Relaxed crystal structures

SrLa2WO7 (P21/c), relaxed in HSE06:
{"group": "P2_1/c", "cell": {"a": 8.851, "b": 5.8, "c": 12.65, "beta": 105.05}, "sites": [["Sr", "4e", 0.008, 0.0166, 0.3637], ["La", "4e", 0.2986, 0.5145, 0.4188], ["La", "4e", 0.4289, 0.0161, 0.6295], ["W", "4e", 0.2134, 0.0418, 0.1672], ["O", "4e", -0.0006, 0.5605, 0.3352], ["O", "4e", 0.1835, 0.2449, 0.0367], ["O", "4e", 0.1973, 0.7211, 0.5783], ["O", "4e", 0.2409, 0.1539, 0.7419], ["O", "4e", 0.2577, 0.6084, 0.8036], ["O", "4e", 0.4357, 0.061, 0.1812], ["O", "4e", 0.4962, 0.2432, 0.4893]]}

La7Nb3W4O30 (P-1), relaxed in HSE06:
{"group": "P-1", "cell": {"a": 6.849, "b": 10.114, "c": 10.177, "alpha": 115.21, "beta": 103.37, "gamma": 102.51}, "sites": [["La", "1a", 0, 0, 0], ["La", "2i", 0.1185, 0.7589, 0.5726], ["La", "2i", 0.3557, 0.803, 0.2325], ["La", "2i", 0.4496, 0.575, 0.8078], ["Nb", "1d", 0.5, 0, 0], ["Nb", "2i", 0.0236, 0.3873, 0.1732], ["W", "2i", 0.1481, 0.1701, 0.7886], ["W", "2i", 0.3577, 0.2099, 0.378], ["O", "2i", 0.0138, 0.2222, 0.9387], ["O", "2i", 0.0377, 0.513, 0.6514], ["O", "2i", 0.0503, 0.8047, 0.3395], ["O", "2i", 0.0691, 0.0572, 0.2817], ["O", "2i", 0.2144, 0.2763, 0.2236], ["O", "2i", 0.2213, 0.6168, 0.9577], ["O", "2i", 0.224, 0.8269, 0.8568], ["O", "2i", 0.2592, 0.0442, 0.6629], ["O", "2i", 0.2623, 0.5428, 0.2073], ["O", "2i", 0.2892, 0.3353, 0.5331], ["O", "2i", 0.3564, 0.1406, 0.9638], ["O", "2i", 0.3682, 0.3457, 0.8617], ["O", "2i", 0.3867, 0.0339, 0.1718], ["O", "2i", 0.4017, 0.6603, 0.6124], ["O", "2i", 0.4964, 0.8692, 0.5239]]}

LaWBO6 (P21), relaxed in HSE06:
{"group": "P2_1", "cell": {"a": 6.036, "b": 4.096, "c": 9.469, "beta": 99.72}, "sites": [["La", "2a", 0.1422, 0, 0.1984], ["W", "2a", 0.2866, 0.9385, 0.6443], ["B", "2a", 0.3843, 0.4175, 0.0019], ["O", "2a", 0.0576, 0.0134, 0.7438], ["O", "2a", 0.1761, 0.5168, 0.0043], ["O", "2a", 0.2337, 0.0152, 0.459], ["O", "2a", 0.279, 0.5088, 0.6582], ["O", "2a", 0.431, 0.52, 0.2688], ["O", "2a", 0.4365, 0.0926, 0.0335]]}

La7Ta3W4O30 (P-1), relaxed in HSE06:
{"group": "P-1", "cell": {"a": 6.85, "b": 10.13, "c": 10.137, "alpha": 114.9, "beta": 103.17, "gamma": 102.72}, "sites": [["La", "1a", 0, 0, 0], ["La", "2i", 0.1241, 0.5683, 0.7687], ["La", "2i", 0.358, 0.2341, 0.8072], ["La", "2i", 0.4533, 0.8145, 0.5704], ["Ta", "1d", 0.5, 0, 0], ["Ta", "2i", 0.1496, 0.7876, 0.171], ["W", "2i", 0.0196, 0.1685, 0.3779], ["W", "2i", 0.3595, 0.3808, 0.2118], ["O", "2i", 0.0098, 0.9482, 0.2244], ["O", "2i", 0.0285, 0.6553, 0.5236], ["O", "2i", 0.0549, 0.3349, 0.7925], ["O", "2i", 0.0736, 0.2827, 0.0596], ["O", "2i", 0.211, 0.9527, 0.613], ["O", "2i", 0.2158, 0.8621, 0.828], ["O", "2i", 0.2117, 0.2244, 0.281], ["O", "2i", 0.2439, 0.1986, 0.5332], ["O", "2i", 0.2652, 0.6579, 0.0418], ["O", "2i", 0.2893, 0.5339, 0.3387], ["O", "2i", 0.3632, 0.9683, 0.1426], ["O", "2i", 0.3873, 0.8619, 0.349], ["O", "2i", 0.3921, 0.1757, 0.036], ["O", "2i", 0.4037, 0.6186, 0.6625], ["O", "2i", 0.4938, 0.5172, 0.8621]]}

NaLa5Mg4W4O24 (Cm), relaxed in HSE06:
{"group": "Cm", "cell": {"a": 11.075, "b": 11.032, "c": 9.622, "beta": 125.01}, "sites": [["Na", "2a", -0.0095, 0, -0.003], ["La", "2a", 0.2346, 0, 0.5002], ["La", "2a", 0.4912, 0, 0.9945], ["La", "2a", 0.7308, 0, 0.4906], ["La", "4b", 0.4837, 0.2504, 0.4987], ["Mg", "2a", 0.3528, 0, 0.2401], ["Mg", "2a", 0.8581, 0, 0.2423], ["Mg", "4b", 0.358, 0.2514, 0.7523], ["W", "2a", 0.1091, 0, 0.7617], ["W", "2a", 0.6174, 0, 0.7606], ["W", "4b", 0.0986, 0.2469, 0.232], ["O", "2a", 0.2674, 0, 0.9845], ["O", "2a", 0.45, 0, 0.5037], ["O", "2a", 0.7558, 0, 0.9852], ["O", "2a", 0.9528, 0, 0.5029], ["O", "4b", 0.0102, 0.1314, 0.2967], ["O", "4b", 0.0112, 0.371, 0.2985], ["O", "4b", 0.2013, 0.3798, 0.6985], ["O", "4b", 0.2047, 0.1181, 0.6991], ["O", "4b", 0.206, 0.3801, 0.227], ["O", "4b", 0.209, 0.1265, 0.226], ["O", "4b", 0.2654, 0.2518, 0.4905], ["O", "4b", 0.4569, 0.237, 0.0087], ["O", "4b", 0.4926, 0.115, 0.7699], ["O", "4b", 0.4956, 0.3811, 0.7664]]}

La7Nb3W4O30 (R3), relaxed in HSE06:
{"group": "R3", "cell": {"a": 17.141, "c": 6.861}, "sites": [["La", "3a", 0, 0, 0], ["La", "9b", 0.3177, 0.4409, 0.3174], ["La", "9b", 0.6819, 0.5517, 0.6847], ["W", "3a", 0, 0, 0.4991], ["Nb", "9b", 0.1996, 0.1863, 0.1576], ["W", "9b", 0.0175, 0.2007, 0.8439], ["O", "9b", 0.2019, 0.2754, 0.3086], ["O", "9b", 0.2387, 0.1404, 0.3579], ["O", "9b", 0.2926, 0.2505, 0.9864], ["O", "9b", 0.0627, 0.1016, 0.3258], ["O", "9b", 0.1095, 0.1656, 0.9472], ["O", "9b", 0.1676, 0.0541, 0.0328], ["O", "9b", 0.0479, 0.2926, 0.0064], ["O", "9b", 0.9677, 0.0695, 0.6625], ["O", "9b", 0.0996, 0.2437, 0.6454], ["O", "9b", 0.9337, 0.207, 0.6984]]}
